Relaxed structures from a DFT study of As substituting for Si at the coincidence interface of B20 CoSi(001) with Ti-terminated TiN(111)

They can include metastable forms and reference structures, such as a clean host or a free molecule. Learned potentials proposed many of the starting structures, and made any amorphous part.

A periodic cell (AsCo72N45Si71Ti60), relaxed in r2SCAN with the first 54 atoms held:
249
Lattice="8.7644 0 0 -4.3822 13.1466 0 -0.7296 0.1152 23.0593" pbc="T T T"
N 1.45 0.997 18.618
N 7.294 0.954 18.637
N 2.917 3.534 18.581
N 0.014 3.611 18.566
N 5.823 3.569 18.634
N -1.472 6.168 18.585
N 1.44 6.208 18.599
N 4.365 6.162 18.616
N 4.38 0.949 18.683
N -2.945 8.817 18.679
N -0.006 8.824 18.674
N 2.901 8.774 18.662
N -1.475 11.44 18.699
N -4.361 11.509 18.673
N 1.457 11.472 18.734
Ti 2.895 5.268 19.647
Ti -1.435 2.768 19.661
Ti -1.472 7.897 19.737
Ti 2.973 10.552 19.706
Ti 0.004 0.122 19.779
Ti 2.877 0.099 19.753
Ti 4.371 2.693 19.843
Ti 1.453 2.789 19.82
Ti 5.835 5.296 19.815
Ti -0.015 5.352 19.8
Ti 4.337 7.865 19.83
Ti -2.953 10.542 19.849
Ti 1.444 7.903 19.906
Ti -0.01 10.596 19.942
Ti 1.472 13.241 19.915
Co -0.924 4.048 21.729
Co 3.558 4.154 21.725
Si 2.731 1.835 21.796
Si -1.687 6.347 21.818
Si 2.69 6.474 21.803
Si 6.923 1.785 21.872
Co -0.784 8.612 21.863
Co 3.519 8.699 21.856
Co -0.718 12.825 21.891
Co 3.406 12.785 21.879
Si -1.666 10.73 22
Si 2.469 10.727 22.034
Si 1.313 4.169 22.196
Si -3.056 12.839 22.184
Si 5.69 4.057 22.405
Si -3.041 8.518 22.393
Co 0.435 1.923 22.494
Co 0.453 6.366 22.608
Co 4.849 6.366 22.59
Si 1.326 8.508 22.609
Co 4.795 1.92 22.721
Co -3.926 10.729 22.677
Si 1.307 12.811 22.71
Co 0.402 10.696 22.89
Co -1.03 5.254 0.844
Co 3.334 5.261 0.804
Co 3.311 0.841 0.854
Co 7.763 0.88 0.943
Si -0.128 3.105 0.878
Si 4.191 3.127 0.888
Si -0.156 7.498 0.946
Si 4.25 7.518 0.931
Co -1.06 9.616 0.973
Co 3.353 9.652 1.013
Si 4.256 11.872 1.021
Si -0.192 11.89 1.051
Si 1.212 0.92 1.694
Si 1.216 5.289 1.671
Si 5.589 5.297 1.667
Si 5.576 0.93 1.778
Co 2.082 3.049 1.762
Co 6.483 3.06 1.78
Co -2.299 7.441 1.804
Co 2.096 7.437 1.809
Si -3.176 9.689 1.769
Si 1.208 9.672 1.861
Co -2.306 11.831 1.869
Co 2.094 11.836 1.903
Co -0.107 3.984 3.037
Co 4.268 3.987 3.03
Si 3.383 1.75 3.118
Si 7.787 1.757 3.139
Si -0.982 6.112 3.096
Si 3.405 6.118 3.092
Co -0.121 8.347 3.107
Co 4.273 8.362 3.102
Co -0.12 12.767 3.138
Co 4.282 12.769 3.132
Si -0.992 10.511 3.186
Si 3.412 10.521 3.203
Si 2.025 3.935 3.901
Si 6.413 3.938 3.907
Co 1.162 1.794 3.998
Co 5.534 1.796 3.998
Co 1.156 6.171 3.965
Co 5.536 6.171 3.962
Si -2.35 8.317 3.952
Si 2.037 8.314 3.963
Co -3.222 10.566 4.044
Co 1.153 10.568 4.05
Si -2.361 12.706 3.989
Si 2.028 12.71 4.005
Co -1.028 5.256 5.24
Co 3.341 5.256 5.23
Co 3.342 0.878 5.291
Co 7.739 0.883 5.293
Si -0.163 3.116 5.301
Si 4.214 3.115 5.283
Si -0.163 7.498 5.314
Si 4.23 7.505 5.315
Co 3.35 9.649 5.315
Co -1.047 9.652 5.305
Si -0.168 11.881 5.382
Si 4.226 11.888 5.384
Si 1.2 5.313 6.105
Si 5.605 5.302 6.083
Si 1.197 0.923 6.169
Si 5.595 0.921 6.153
Co 2.074 3.054 6.154
Co 6.475 3.054 6.159
Co -2.3 7.457 6.17
Co 2.073 7.466 6.171
Si -3.166 9.702 6.185
Si 1.213 9.711 6.177
Co 2.087 11.839 6.248
Co -2.305 11.831 6.258
Co -0.112 3.991 7.422
Co 4.291 3.989 7.386
Si 3.396 6.147 7.431
Co -0.104 8.389 7.416
Si 3.391 1.743 7.514
Si -0.973 6.139 7.518
Co 4.286 8.384 7.467
Co -0.086 12.755 7.507
Co 4.277 12.772 7.525
Si 7.792 1.757 7.595
Si -0.982 10.511 7.621
Si 3.412 10.533 7.603
Si 2.002 3.924 8.241
Co 5.579 1.794 8.346
Si 6.456 3.957 8.274
Co 1.13 6.2 8.33
Co 5.553 6.166 8.274
Si -2.32 8.308 8.335
Si 2.022 8.323 8.331
Co 1.129 1.824 8.435
Co 1.159 10.565 8.438
Si -2.375 12.69 8.398
Si 2.066 12.717 8.408
Co -3.231 10.558 8.477
Co 3.324 5.229 9.46
Co 3.347 0.855 9.63
Si 4.242 3.118 9.641
Co -0.978 5.203 9.704
Si 4.238 7.438 9.715
Co 3.385 9.585 9.713
Co 7.752 0.865 9.848
Co -0.993 9.542 9.775
Si -0.143 11.869 9.948
Si 4.247 11.775 10.137
Si -0.126 3.079 10.183
Si 5.381 5.211 10.325
Si 1.287 5.141 10.374
As -0.141 7.374 10.396
Si 5.477 1.004 10.482
Co 2.223 3.071 10.461
Co 6.334 3.155 10.472
Co -2.414 7.257 10.478
Co 2.178 7.322 10.467
Si -3.172 9.468 10.546
Si 1.288 9.658 10.534
Si 1.28 0.935 10.555
Co -2.277 11.769 10.627
Co 2.016 11.904 10.624
Ti 4.389 2.68 12.438
Ti 2.901 5.332 12.425
Ti 4.362 8.016 12.447
Ti 2.908 0.081 12.517
Ti -0.022 5.388 12.54
Ti -0.013 10.623 12.536
Ti -4.395 13.138 12.529
Ti 1.414 2.678 12.599
Ti 7.311 2.657 12.58
Ti -1.503 8.05 12.579
Ti 1.417 8.023 12.621
Ti 2.909 10.576 12.568
Ti 5.896 5.366 12.658
Ti -2.943 10.656 12.708
Ti 1.486 13.16 12.697
N 4.381 4.45 13.626
N -0.015 1.78 13.737
N 2.921 1.828 13.671
N 5.833 1.822 13.723
N -1.441 4.413 13.689
N 1.45 4.479 13.671
N -0.03 7.102 13.744
N 2.906 7.099 13.674
N 5.816 7.142 13.708
N -1.48 9.76 13.749
N -0.018 12.354 13.724
N 4.359 9.713 13.757
N 1.448 9.755 13.776
N 2.928 12.309 13.789
N -2.926 12.389 13.772
Ti 1.456 0.951 14.932
Ti 4.365 0.961 14.942
Ti -0.019 3.595 14.928
Ti 2.934 3.591 14.854
Ti 5.828 3.558 14.889
Ti -1.482 6.203 14.922
Ti 1.464 6.201 14.882
Ti 4.353 6.209 14.871
Ti -2.943 8.838 14.949
Ti -0.023 8.847 14.947
Ti 2.914 8.831 14.936
Ti 7.308 0.939 14.955
Ti -1.445 11.48 14.962
Ti 1.436 11.452 14.966
Ti 4.358 11.48 14.992
N 4.371 2.702 16.149
N -0.009 5.344 16.15
N 2.915 5.334 16.13
N 5.823 5.335 16.149
N 1.467 2.711 16.154
N 7.289 2.702 16.158
N -1.479 7.963 16.189
N 1.445 7.968 16.189
N 4.366 7.956 16.176
N -2.927 10.588 16.221
N -0.013 10.586 16.228
N 2.908 10.576 16.214
N -4.387 13.22 16.202
N -1.457 13.215 16.2
N 1.442 13.211 16.213
Ti 0.007 1.824 17.404
Ti 2.916 1.83 17.418
Ti 5.824 1.815 17.421
Ti 1.443 4.442 17.358
Ti 4.391 4.443 17.396
Ti -1.481 4.468 17.406
Ti -0.003 7.083 17.419
Ti 2.906 7.091 17.421
Ti 5.816 7.078 17.43
Ti -2.932 12.327 17.43
Ti -1.468 9.725 17.487
Ti 1.437 9.72 17.486
Ti 4.373 9.708 17.468
Ti 0.005 12.33 17.506
Ti 2.905 12.356 17.473

A periodic cell (Co72N45Si72Ti60), relaxed in r2SCAN with the first 54 atoms held:
249
Lattice="8.7644 0 0 -4.3822 13.1466 0 -0.7296 0.1152 23.0593" pbc="T T T"
N 1.45 0.997 18.618
N 7.294 0.954 18.637
N 2.917 3.534 18.581
N 0.014 3.611 18.566
N 5.823 3.569 18.634
N -1.472 6.168 18.585
N 1.44 6.208 18.599
N 4.365 6.162 18.616
N 4.38 0.949 18.683
N -2.945 8.817 18.679
N -0.006 8.824 18.674
N 2.901 8.774 18.662
N -1.475 11.44 18.699
N -4.361 11.509 18.673
N 1.457 11.472 18.734
Ti 2.895 5.268 19.647
Ti -1.435 2.768 19.661
Ti -1.472 7.897 19.737
Ti 2.973 10.552 19.706
Ti 0.004 0.122 19.779
Ti 2.877 0.099 19.753
Ti 4.371 2.693 19.843
Ti 1.453 2.789 19.82
Ti 5.835 5.296 19.815
Ti -0.015 5.352 19.8
Ti 4.337 7.865 19.83
Ti -2.953 10.542 19.849
Ti 1.444 7.903 19.906
Ti -0.01 10.596 19.942
Ti 1.472 13.241 19.915
Co -0.924 4.048 21.729
Co 3.558 4.154 21.725
Si 2.731 1.835 21.796
Si -1.687 6.347 21.818
Si 2.69 6.474 21.803
Si 6.923 1.785 21.872
Co -0.784 8.612 21.863
Co 3.519 8.699 21.856
Co -0.718 12.825 21.891
Co 3.406 12.785 21.879
Si -1.666 10.73 22
Si 2.469 10.727 22.034
Si 1.313 4.169 22.196
Si -3.056 12.839 22.184
Si 5.69 4.057 22.405
Si -3.041 8.518 22.393
Co 0.435 1.923 22.494
Co 0.453 6.366 22.608
Co 4.849 6.366 22.59
Si 1.326 8.508 22.609
Co 4.795 1.92 22.721
Co -3.926 10.729 22.677
Si 1.307 12.811 22.71
Co 0.402 10.696 22.89
Co -1.031 5.253 0.846
Co 3.333 5.26 0.805
Co 3.31 0.838 0.855
Co 7.762 0.878 0.945
Si -0.129 3.103 0.88
Si 4.189 3.125 0.89
Si -0.157 7.497 0.95
Si 4.249 7.517 0.934
Co -1.061 9.614 0.976
Co 3.351 9.65 1.016
Si 4.254 11.87 1.024
Si -0.194 11.886 1.054
Si 1.21 0.916 1.697
Si 1.214 5.287 1.673
Si 5.588 5.295 1.669
Si 5.574 0.926 1.78
Co 2.08 3.046 1.764
Co 6.481 3.057 1.783
Co -2.3 7.439 1.809
Co 2.094 7.435 1.813
Si -3.177 9.685 1.773
Si 1.205 9.67 1.865
Co -2.307 11.825 1.876
Co 2.092 11.831 1.907
Co -0.109 3.981 3.04
Co 4.266 3.984 3.032
Si 3.38 1.745 3.121
Si 7.784 1.752 3.142
Si -0.984 6.111 3.102
Si 3.403 6.115 3.095
Co -0.124 8.346 3.116
Co 4.272 8.359 3.108
Co -0.122 12.761 3.144
Co 4.279 12.764 3.137
Si -0.995 10.505 3.198
Si 3.409 10.516 3.211
Si 2.023 3.931 3.902
Si 6.41 3.933 3.909
Co 1.158 1.789 4.002
Co 5.531 1.789 4.002
Co 1.152 6.171 3.971
Co 5.534 6.169 3.967
Si -2.351 8.313 3.963
Si 2.034 8.31 3.971
Si -2.365 12.7 3.995
Si 2.024 12.701 4.011
Co -3.224 10.557 4.056
Co 1.149 10.559 4.063
Co -1.033 5.252 5.245
Co 3.34 5.251 5.232
Co 3.337 0.872 5.295
Co 7.735 0.876 5.298
Si -0.169 3.11 5.304
Si 4.209 3.108 5.285
Si -0.163 7.494 5.337
Si 4.228 7.501 5.324
Co -1.042 9.639 5.33
Co 3.345 9.64 5.328
Si -0.171 11.875 5.392
Si 4.222 11.88 5.393
Si 1.197 5.304 6.101
Si 5.599 5.295 6.087
Si 1.192 0.918 6.174
Si 5.591 0.912 6.158
Co 2.07 3.049 6.156
Co 6.469 3.046 6.159
Co -2.303 7.451 6.189
Co 2.069 7.464 6.183
Si -3.17 9.695 6.199
Si 1.206 9.698 6.2
Co -2.309 11.825 6.266
Co 2.083 11.829 6.257
Co -0.116 3.984 7.424
Co 4.283 3.98 7.39
Si 3.397 6.14 7.433
Si 3.383 1.737 7.518
Si -0.986 6.124 7.524
Co -0.11 8.369 7.49
Co 4.286 8.375 7.483
Co -0.092 12.752 7.516
Co 4.272 12.764 7.533
Si 7.784 1.747 7.6
Si -0.986 10.513 7.629
Si 3.406 10.523 7.624
Si 1.996 3.924 8.245
Si 6.445 3.94 8.274
Co 1.13 6.196 8.323
Co 5.542 6.159 8.282
Si 2.034 8.312 8.349
Co 1.119 1.825 8.444
Co 5.572 1.785 8.354
Si -2.324 8.292 8.364
Si -2.384 12.684 8.407
Si 2.062 12.706 8.419
Co -3.24 10.549 8.492
Co 1.161 10.557 8.451
Co 3.324 5.228 9.468
Co 3.333 0.857 9.637
Si 4.227 3.113 9.646
Co -1.006 5.196 9.679
Si 4.247 7.417 9.748
Co 3.375 9.558 9.747
Co -0.995 9.558 9.768
Co 7.739 0.855 9.863
Si -0.12 7.407 9.968
Si -0.154 11.867 9.953
Si -0.135 3.087 10.172
Si 4.234 11.756 10.159
Si 5.391 5.197 10.323
Si 1.255 5.195 10.358
Si 5.462 0.992 10.485
Co 2.202 3.1 10.467
Co 6.326 3.141 10.48
Co -2.326 7.224 10.503
Co 2.137 7.313 10.494
Si 1.236 9.579 10.539
Si 1.271 0.942 10.561
Si -3.154 9.45 10.553
Co -2.286 11.768 10.631
Co 1.997 11.879 10.629
Ti 4.389 2.684 12.44
Ti 2.907 5.328 12.418
Ti 2.91 0.083 12.516
Ti -0.034 5.384 12.505
Ti 4.366 8.023 12.452
Ti -1.505 8.058 12.529
Ti -0.01 10.628 12.539
Ti -4.393 13.138 12.532
Ti 1.415 2.679 12.602
Ti 7.309 2.656 12.582
Ti 1.447 8.029 12.621
Ti 2.906 10.575 12.563
Ti 5.897 5.372 12.653
Ti -2.945 10.657 12.709
Ti 1.487 13.159 12.698
N 4.381 4.453 13.626
N -0.014 1.782 13.738
N 2.922 1.829 13.672
N 5.833 1.823 13.724
N -1.443 4.416 13.683
N 1.448 4.484 13.659
N -0.026 7.108 13.681
N 2.916 7.099 13.678
N 5.824 7.15 13.698
N -1.477 9.762 13.739
N -0.017 12.357 13.726
N 4.36 9.716 13.758
N 1.451 9.759 13.776
N 2.93 12.311 13.791
N -2.924 12.391 13.773
Ti 1.456 0.953 14.933
Ti 4.365 0.961 14.943
Ti -0.019 3.6 14.922
Ti 2.934 3.595 14.853
Ti 5.828 3.563 14.887
Ti -1.47 6.211 14.902
Ti 1.459 6.205 14.867
Ti 4.356 6.207 14.87
Ti -2.936 8.838 14.942
Ti 2.917 8.834 14.94
Ti -0.024 8.85 14.937
Ti 7.311 0.943 14.957
Ti -1.444 11.483 14.961
Ti 1.437 11.453 14.965
Ti 4.36 11.481 14.993
N 4.372 2.705 16.148
N -0.008 5.347 16.144
N 2.915 5.336 16.125
N 5.827 5.339 16.143
N 1.466 2.714 16.153
N 7.29 2.705 16.157
N -1.475 7.962 16.181
N 1.443 7.968 16.183
N 4.369 7.957 16.173
N -2.925 10.588 16.221
N -0.012 10.586 16.226
N 2.909 10.576 16.214
N -4.387 13.221 16.202
N -1.456 13.216 16.2
N 1.442 13.213 16.213
Ti 0.008 1.826 17.404
Ti 2.916 1.831 17.416
Ti 5.825 1.816 17.421
Ti 1.443 4.445 17.354
Ti 4.392 4.443 17.397
Ti -1.481 4.47 17.402
Ti -0.003 7.083 17.415
Ti 2.905 7.09 17.416
Ti 5.817 7.078 17.424
Ti -2.932 12.327 17.431
Ti -1.467 9.724 17.484
Ti 1.436 9.718 17.484
Ti 4.374 9.708 17.468
Ti 0.005 12.33 17.507
Ti 2.905 12.356 17.472

A slab (AsCo72N45Si71Ti60, net moment 8.8 μB), relaxed in r2SCAN with the first 54 atoms held:
249
Lattice="8.7644 0 0 -4.3822 13.1466 0 0 0 34.04" pbc="T T F"
N 2.917 3.534 12.516
N 0.014 3.611 12.501
N -1.472 6.168 12.519
N 1.44 6.208 12.533
N 4.38 0.949 12.618
N 1.45 0.997 12.553
N 7.294 0.954 12.572
N 5.823 3.569 12.569
N 4.365 6.162 12.551
N -0.006 8.824 12.609
N 2.901 8.774 12.597
N 5.819 8.817 12.614
N -1.475 11.44 12.634
N 4.403 11.509 12.608
N 1.457 11.472 12.668
Ti 7.329 2.768 13.596
Ti 2.895 5.268 13.582
Ti 2.973 10.552 13.641
Ti 0.004 0.122 13.714
Ti 2.877 0.099 13.688
Ti -0.015 5.352 13.735
Ti -1.472 7.897 13.672
Ti 5.854 0.094 13.85
Ti 4.371 2.693 13.777
Ti 1.453 2.789 13.754
Ti 5.835 5.296 13.75
Ti 1.444 7.903 13.841
Ti 4.337 7.865 13.765
Ti -2.953 10.542 13.784
Ti -0.01 10.596 13.877
Si 2.731 1.835 15.731
Co -0.924 4.048 15.664
Co 3.558 4.154 15.66
Si 2.69 6.474 15.738
Si 6.923 1.785 15.807
Si -1.687 6.347 15.753
Co -0.784 8.612 15.798
Co 3.519 8.699 15.791
Co -0.718 12.825 15.825
Co 3.406 12.785 15.813
Si -1.666 10.73 15.935
Si 2.469 10.727 15.968
Si 1.313 4.169 16.13
Si -3.056 12.839 16.119
Si 5.69 4.057 16.34
Si 5.723 8.518 16.328
Co 0.435 1.923 16.429
Co 0.453 6.366 16.543
Co 4.849 6.366 16.525
Si 1.326 8.508 16.544
Co 4.838 10.729 16.612
Si 1.307 12.811 16.645
Co 4.795 1.92 16.656
Co 0.402 10.696 16.824
Ti -0.01 0.081 6.525
Ti 2.912 0.08 6.527
Ti 5.834 0.082 6.527
Ti 1.451 2.716 6.506
Ti 4.373 2.715 6.508
Ti 7.296 2.717 6.51
Ti -0.01 5.357 6.502
Ti 2.911 5.357 6.504
Ti 5.834 5.36 6.505
Ti -1.471 7.991 6.52
Ti 1.449 7.992 6.52
Ti 4.374 7.991 6.521
Ti -2.931 10.608 6.531
Ti -0.01 10.608 6.534
Ti 2.912 10.61 6.536
N -0.01 1.831 7.635
N 2.916 1.831 7.636
N 5.833 1.831 7.638
N -1.473 4.468 7.623
N 1.453 4.468 7.624
N 4.373 4.469 7.624
N -0.011 7.105 7.639
N 2.912 7.104 7.637
N 5.833 7.106 7.642
N -1.47 9.73 7.661
N 1.451 9.73 7.662
N 4.371 9.729 7.66
N 2.91 12.35 7.658
N -2.928 12.35 7.658
N -0.009 12.35 7.66
Ti -0.013 3.582 8.833
Ti 2.917 3.58 8.838
Ti 5.832 3.575 8.835
Ti -1.471 6.214 8.845
Ti 1.453 6.214 8.834
Ti 4.37 6.211 8.841
Ti 4.373 0.946 8.862
Ti 7.293 0.949 8.858
Ti 1.454 0.953 8.853
Ti -2.93 8.847 8.875
Ti -0.011 8.845 8.874
Ti 2.909 8.843 8.872
Ti -1.464 11.472 8.884
Ti 1.45 11.469 8.883
Ti 4.373 11.471 8.874
N -0.009 0.074 10.124
N 2.921 0.064 10.126
N 5.829 0.068 10.136
N 1.457 2.704 10.092
N 4.378 2.697 10.097
N 7.291 2.704 10.094
N -0.01 5.345 10.091
N 2.914 5.334 10.084
N 5.83 5.337 10.091
N -1.475 7.966 10.121
N 1.448 7.971 10.124
N 4.372 7.966 10.119
N -2.929 10.59 10.139
N 2.909 10.589 10.141
N -0.009 10.589 10.151
Ti 0.006 1.829 11.339
Ti 1.438 4.448 11.306
Ti 4.392 4.443 11.346
Ti -1.482 4.471 11.341
Ti 2.917 1.825 11.356
Ti 5.827 1.812 11.358
Ti -0.004 7.092 11.363
Ti 2.906 7.094 11.361
Ti 5.819 7.078 11.368
Ti -1.464 9.723 11.417
Ti 1.437 9.722 11.421
Ti 4.372 9.714 11.395
Ti -2.937 12.325 11.366
Ti 0.008 12.326 11.438
Ti 2.908 12.355 11.401
Co 2.559 0.957 17.848
Co -1.782 5.374 17.843
Co 2.594 5.376 17.804
Co 7.02 0.997 17.944
Si -0.875 3.223 17.878
Si 3.455 3.243 17.882
Si -0.891 7.611 17.942
Si 3.506 7.628 17.928
Co -1.811 9.732 17.967
Co 2.616 9.761 18.011
Si -0.923 12.004 18.042
Si 3.509 11.985 18.013
Si 0.465 1.038 18.705
Si 0.474 5.404 18.675
Si 4.842 5.406 18.676
Si 4.835 1.045 18.78
Co 1.345 3.159 18.758
Co 5.74 3.174 18.786
Co 1.358 7.541 18.812
Co 5.73 7.535 18.8
Si 4.842 9.793 18.775
Si 0.469 9.78 18.859
Co -3.042 11.928 18.861
Co 1.355 11.946 18.904
Co -0.843 4.1 20.042
Co 3.52 4.099 20.036
Si 2.642 1.866 20.123
Si 7.046 1.873 20.141
Si -1.722 6.22 20.116
Si 2.663 6.224 20.111
Co -0.863 8.452 20.11
Co 3.537 8.459 20.107
Co -0.871 12.879 20.128
Co 3.545 12.877 20.126
Si -1.734 10.611 20.189
Si 2.67 10.622 20.2
Si 1.289 4.048 20.921
Si 5.668 4.051 20.923
Co 0.422 1.915 21.002
Co 4.79 1.915 21.001
Co 0.419 6.276 20.987
Co 4.796 6.272 20.981
Si 1.296 8.409 20.975
Si 5.673 8.411 20.966
Co 4.802 10.665 21.043
Si -3.101 12.816 20.988
Si 1.279 12.82 21
Co 0.41 10.664 21.05
Co 2.601 0.995 22.291
Co 6.988 0.997 22.287
Si -0.903 3.233 22.317
Si 3.474 3.232 22.317
Co -1.776 5.361 22.267
Co 2.605 5.362 22.267
Si -0.899 7.594 22.34
Si 3.486 7.595 22.339
Co -1.783 9.738 22.314
Co 2.608 9.739 22.312
Si -0.912 11.989 22.364
Si 3.477 11.991 22.36
Si 0.462 1.042 23.148
Si 4.843 1.041 23.15
Si 0.468 5.413 23.131
Si 4.85 5.411 23.128
Co 1.335 3.18 23.191
Co 5.716 3.181 23.187
Co 1.338 7.554 23.211
Co 5.719 7.551 23.207
Si 0.47 9.793 23.171
Si 4.85 9.794 23.181
Co -3.053 11.936 23.238
Co 1.336 11.942 23.227
Si 2.645 1.869 24.546
Si 7.029 1.871 24.538
Co -0.843 4.106 24.467
Co 3.54 4.105 24.466
Si -1.73 6.238 24.538
Si 2.648 6.234 24.538
Co -0.842 8.481 24.489
Co 3.543 8.479 24.495
Co -0.847 12.872 24.494
Co 3.539 12.873 24.494
Si -1.735 10.622 24.577
Si 2.656 10.619 24.575
Co 0.398 1.894 25.369
Co 4.779 1.893 25.369
Si 1.278 4.04 25.351
Si 5.665 4.037 25.351
Co 0.402 6.267 25.367
Co 4.786 6.26 25.364
Si 1.287 8.422 25.377
Si 5.67 8.415 25.364
Co 0.404 10.642 25.391
Si -3.102 12.814 25.37
Si 1.277 12.811 25.371
Co 4.787 10.639 25.454
Co 7.015 0.983 26.644
Co -1.744 5.337 26.64
Co 2.635 5.323 26.639
Co 2.639 0.965 26.653
Co -1.742 9.715 26.672
Co 2.651 9.714 26.687
Si -0.865 3.203 26.916
Si 3.516 3.192 26.919
Si 3.489 7.528 26.858
Si -0.864 7.559 26.911
Si -0.859 11.971 26.905
Si 3.493 12.016 26.866
Si 0.493 0.997 27.542
Si 4.879 0.972 27.538
Co 1.322 3.145 27.485
Co 5.704 3.137 27.483
Si 0.493 5.339 27.532
Si 4.876 5.323 27.526
Co 1.318 7.502 27.496
Co 5.696 7.485 27.483
Co 1.32 11.909 27.496
Co -3.054 11.959 27.509
Si 0.505 9.72 27.559
As 4.924 9.734 27.818
